Relaxed structures: RuNO2F6

Hydrostatic pressure was applied to RuNO2F6. The atoms and the lattice relaxed at each pressure.

RuNO2F6 (Cmmm), spin-polarized, relaxed in optPBE-vdW (VASP):
{"group": "Cmmm", "cell": {"a": 6.787, "b": 7.003, "c": 5.583}, "sites": [["F", "4g", 0.2217, 0.5, 0], ["F", "8n", 0, 0.1888, 0.244], ["N", "2c", 0, 0.5, 0.5], ["O", "4h", 0.1681, 0.5, 0.5], ["Ru", "2a", 0, 0, 0]]}

RuNO2F6 (Cmmm), spin-polarized, relaxed in LDA (Quantum ESPRESSO):
{"group": "Cmmm", "cell": {"a": 6.536, "b": 6.68, "c": 5.371}, "sites": [["F", "4g", 0.2171, 0.5, 0], ["F", "8n", 0, 0.1937, 0.2483], ["N", "2c", 0, 0.5, 0.5], ["O", "4h", 0.1713, 0.5, 0.5], ["Ru", "2a", 0, 0, 0]]}

RuNO2F6 (Cmmm), spin-polarized, relaxed in r2SCAN+rVV10 (our DFT code):
{"group": "Cmmm", "cell": {"a": 6.665, "b": 6.815, "c": 5.481}, "sites": [["F", "4g", 0.221, 0.5, 0], ["F", "8n", 0, 0.1909, 0.2449], ["N", "2c", 0, 0.5, 0.5], ["O", "4h", 0.1673, 0.5, 0.5], ["Ru", "2a", 0, 0, 0]]}

RuNO2F6 (Cmmm), spin-polarized, relaxed in HSE06+D3(BJ) (our DFT code):
{"group": "Cmmm", "cell": {"a": 6.831, "b": 7.333, "c": 5.536}, "sites": [["F", "4i", 0, 0.2517, 0], ["F", "8o", 0.1904, 0, 0.2391], ["N", "2c", 0, 0.5, 0.5], ["O", "4j", 0, 0.3494, 0.5], ["Ru", "2a", 0, 0, 0]]}

RuNO2F6 (Cmmm), at 1.5 GPa, spin-polarized, relaxed in r2SCAN+D3(BJ) (our DFT code):
{"group": "Cmmm", "cell": {"a": 6.53, "b": 6.777, "c": 5.448}, "sites": [["F", "4g", 0.2157, 0.5, 0], ["F", "8n", 0, 0.1915, 0.2465], ["N", "2c", 0, 0.5, 0.5], ["O", "4h", 0.1706, 0.5, 0.5], ["Ru", "2a", 0, 0, 0]]}

RuNO2F6 (Cmmm), at 1.5 GPa, spin-polarized, relaxed in r2SCAN+rVV10 (our DFT code):
{"group": "Cmmm", "cell": {"a": 6.442, "b": 6.75, "c": 5.431}, "sites": [["F", "4g", 0.2119, 0.5, 0], ["F", "8n", 0, 0.192, 0.2474], ["N", "2c", 0, 0.5, 0.5], ["O", "4h", 0.173, 0.5, 0.5], ["Ru", "2a", 0, 0, 0]]}

RuNO2F6 (Cmmm), at 1.5 GPa, spin-polarized, relaxed in HSE06+D3(BJ) (our DFT code):
{"group": "Cmmm", "cell": {"a": 6.764, "b": 6.805, "c": 5.472}, "sites": [["F", "4g", 0.2275, 0.5, 0], ["F", "8n", 0, 0.1897, 0.2429], ["N", "2c", 0, 0.5, 0.5], ["O", "4h", 0.1632, 0.5, 0.5], ["Ru", "2a", 0, 0, 0]]}

RuNO2F6 (Cmmm), at 3 GPa, spin-polarized, relaxed in r2SCAN+D3(BJ) (our DFT code):
{"group": "Cmmm", "cell": {"a": 6.375, "b": 6.716, "c": 5.406}, "sites": [["F", "4g", 0.2093, 0.5, 0], ["F", "8n", 0, 0.1927, 0.2485], ["N", "2c", 0, 0.5, 0.5], ["O", "4h", 0.1746, 0.5, 0.5], ["Ru", "2a", 0, 0, 0]]}

RuNO2F6 (Cmmm), at 3 GPa, spin-polarized, relaxed in r2SCAN+rVV10 (our DFT code):
{"group": "Cmmm", "cell": {"a": 6.316, "b": 6.688, "c": 5.39}, "sites": [["F", "4g", 0.2067, 0.5, 0], ["F", "8n", 0, 0.1933, 0.2493], ["N", "2c", 0, 0.5, 0.5], ["O", "4h", 0.1764, 0.5, 0.5], ["Ru", "2a", 0, 0, 0]]}

RuNO2F6 (Cmmm), at 3 GPa, spin-polarized, relaxed in HSE06+D3(BJ) (our DFT code):
{"group": "Cmmm", "cell": {"a": 6.522, "b": 6.75, "c": 5.426}, "sites": [["F", "4g", 0.2179, 0.5, 0], ["F", "8n", 0, 0.1905, 0.2452], ["N", "2c", 0, 0.5, 0.5], ["O", "4h", 0.1691, 0.5, 0.5], ["Ru", "2a", 0, 0, 0]]}

RuNO2F6 (Cmmm), at 4.5 GPa, spin-polarized, relaxed in r2SCAN+D3(BJ) (our DFT code):
{"group": "Cmmm", "cell": {"a": 6.273, "b": 6.66, "c": 5.369}, "sites": [["F", "4g", 0.2051, 0.5, 0], ["F", "8n", 0, 0.1938, 0.2502], ["N", "2c", 0, 0.5, 0.5], ["O", "4h", 0.1774, 0.5, 0.5], ["Ru", "2a", 0, 0, 0]]}

RuNO2F6 (Cmmm), at 4.5 GPa, spin-polarized, relaxed in r2SCAN+rVV10 (our DFT code):
{"group": "Cmmm", "cell": {"a": 6.228, "b": 6.634, "c": 5.354}, "sites": [["F", "4g", 0.2031, 0.5, 0], ["F", "8n", 0, 0.1944, 0.2509], ["N", "2c", 0, 0.5, 0.5], ["O", "4h", 0.1788, 0.5, 0.5], ["Ru", "2a", 0, 0, 0]]}

RuNO2F6 (Cmmm), at 4.5 GPa, spin-polarized, relaxed in HSE06+D3(BJ) (our DFT code):
{"group": "Cmmm", "cell": {"a": 6.382, "b": 6.691, "c": 5.387}, "sites": [["F", "4g", 0.2122, 0.5, 0], ["F", "8n", 0, 0.1917, 0.2471], ["N", "2c", 0, 0.5, 0.5], ["O", "4h", 0.1728, 0.5, 0.5], ["Ru", "2a", 0, 0, 0]]}

RuNO2F6 (Cmmm), at 6 GPa, spin-polarized, relaxed in optPBE-vdW (VASP):
{"group": "Cmmm", "cell": {"a": 6.257, "b": 6.711, "c": 5.413}, "sites": [["F", "4g", 0.2008, 0.5, 0], ["F", "8n", 0, 0.1947, 0.2517], ["N", "2c", 0, 0.5, 0.5], ["O", "4h", 0.182, 0.5, 0.5], ["Ru", "2a", 0, 0, 0]]}

RuNO2F6 (Cmmm), at 6 GPa, spin-polarized, relaxed in LDA (Quantum ESPRESSO):
{"group": "Cmmm", "cell": {"a": 6.071, "b": 6.479, "c": 5.242}, "sites": [["F", "4g", 0.1976, 0.5, 0], ["F", "8n", 0, 0.1977, 0.2546], ["N", "2c", 0, 0.5, 0.5], ["O", "4h", 0.1842, 0.5, 0.5], ["Ru", "2a", 0, 0, 0]]}

RuNO2F6 (Cmmm), at 6 GPa, spin-polarized, relaxed in r2SCAN+rVV10 (our DFT code):
{"group": "Cmmm", "cell": {"a": 6.16, "b": 6.586, "c": 5.322}, "sites": [["F", "4g", 0.2004, 0.5, 0], ["F", "8n", 0, 0.1954, 0.2523], ["N", "2c", 0, 0.5, 0.5], ["O", "4h", 0.1807, 0.5, 0.5], ["Ru", "2a", 0, 0, 0]]}

RuNO2F6 (Cmmm), at 6 GPa, spin-polarized, relaxed in HSE06+D3(BJ) (our DFT code):
{"group": "Cmmm", "cell": {"a": 6.283, "b": 6.638, "c": 5.353}, "sites": [["F", "4g", 0.2081, 0.5, 0], ["F", "8n", 0, 0.1928, 0.2487], ["N", "2c", 0, 0.5, 0.5], ["O", "4h", 0.1754, 0.5, 0.5], ["Ru", "2a", 0, 0, 0]]}
